Relaxed structures: C2/m Al2O3(100) on P42/mnm GeO2(100)

3 cells of Al2O3(100) on 4 of GeO2(100), with [001] along [001]; the film is strained by +2.5% and +1.0% in the plane and −1.8% along its normal. The learned potential PET-MAD placed the film on the substrate, for up to three pairs of terminations. DFT then relaxed up to 6 Å on each side of the interface, with the rest of the substrate held and the rest of the film rigid, and the same atoms of each slab alone.

The strained slab of C2/m Al2O3(100) alone (48 Al and 72 O atoms), relaxed in r2SCAN+rVV10:
120
Lattice="5.7505 0 0 0 8.7991 0 0 0 34.56" pbc="T T F"
O 3.07 1.499 6.974
O 5.548 1.499 6.996
O 3.07 4.432 6.974
O 5.547 4.432 6.997
O 3.07 7.365 6.974
O 5.548 7.366 6.996
Al 4.304 0.033 7.226
Al 4.304 2.965 7.226
Al 4.305 5.899 7.226
Al 1.438 1.499 7.756
Al 1.438 4.432 7.756
Al 1.438 7.365 7.756
O 1.454 0.032 8.753
O 1.454 2.966 8.753
O 1.454 5.899 8.753
O 4.28 0.033 9.037
O 4.28 2.966 9.037
O 4.28 5.899 9.037
Al 4.319 1.5 9.99
Al 4.319 4.433 9.99
Al 4.319 7.365 9.99
Al 1.355 0.033 10.625
Al 1.355 2.966 10.625
Al 1.355 5.899 10.625
O 0.171 1.5 10.714
O 0.172 4.433 10.713
O 0.172 7.366 10.713
O 2.72 1.498 10.813
O 2.72 4.431 10.812
O 2.72 7.364 10.812
O 1.516 0.036 12.55
O 1.516 2.969 12.55
O 1.516 5.902 12.55
O 4.092 0.026 12.669
Al 2.896 1.493 12.716
O 4.092 2.959 12.669
Al 2.896 4.426 12.716
O 4.092 5.892 12.669
Al 2.896 7.359 12.716
Al 5.69 0.026 13.434
Al 5.69 2.959 13.434
Al 5.69 5.892 13.434
O 5.747 1.493 14.4
O 5.747 4.426 14.4
O 5.747 7.359 14.4
O 2.777 1.501 14.562
O 2.777 4.434 14.562
O 2.777 7.367 14.562
Al 2.832 0.035 15.529
Al 2.832 2.968 15.529
Al 2.832 5.901 15.529
Al 5.626 1.499 16.246
Al 5.626 4.432 16.246
Al 5.626 7.365 16.246
O 4.43 0.033 16.294
O 4.43 2.966 16.294
O 4.43 5.899 16.294
O 1.255 0.028 16.411
O 1.255 2.961 16.411
O 1.255 5.894 16.411
O 0.056 1.502 18.149
O 0.056 4.435 18.149
O 0.056 7.368 18.149
Al 1.435 0.026 18.315
O 2.631 1.492 18.268
Al 1.435 2.959 18.315
O 2.631 4.426 18.268
Al 1.435 5.893 18.315
O 2.631 7.359 18.268
Al 4.229 1.492 19.033
Al 4.229 4.426 19.033
Al 4.229 7.359 19.033
O 4.286 0.027 19.999
O 4.286 2.96 19.999
O 4.286 5.893 19.999
O 1.316 0.034 20.162
O 1.316 2.967 20.162
O 1.316 5.9 20.162
Al 1.371 1.501 21.129
Al 1.371 4.434 21.129
Al 1.371 7.367 21.129
Al 4.165 0.032 21.845
Al 4.165 2.965 21.845
Al 4.165 5.898 21.845
O 2.969 1.5 21.893
O 2.969 4.433 21.893
O 2.969 7.366 21.893
O 5.544 1.494 22.011
O 5.544 4.427 22.011
O 5.544 7.36 22.011
O 4.337 0.031 23.744
O 4.337 2.964 23.744
O 4.337 5.897 23.744
O 1.138 0.028 23.841
O 1.138 2.961 23.841
O 1.138 5.894 23.841
Al 5.705 1.495 23.939
Al 5.705 4.428 23.939
Al 5.705 7.361 23.939
Al 2.74 0.029 24.571
Al 2.74 2.962 24.571
Al 2.74 5.895 24.571
O 2.778 1.496 25.521
O 2.778 4.429 25.521
O 2.778 7.362 25.521
O 5.605 1.494 25.81
O 5.605 4.427 25.81
O 5.605 7.36 25.81
Al 5.621 0.028 26.807
Al 5.621 2.96 26.807
Al 5.621 5.894 26.807
Al 2.756 1.496 27.333
Al 2.756 4.429 27.333
Al 2.756 7.362 27.333
O 1.515 0.028 27.569
O 3.987 0.028 27.589
O 1.515 2.961 27.569
O 3.987 2.961 27.589
O 1.515 5.894 27.569
O 3.987 5.894 27.589
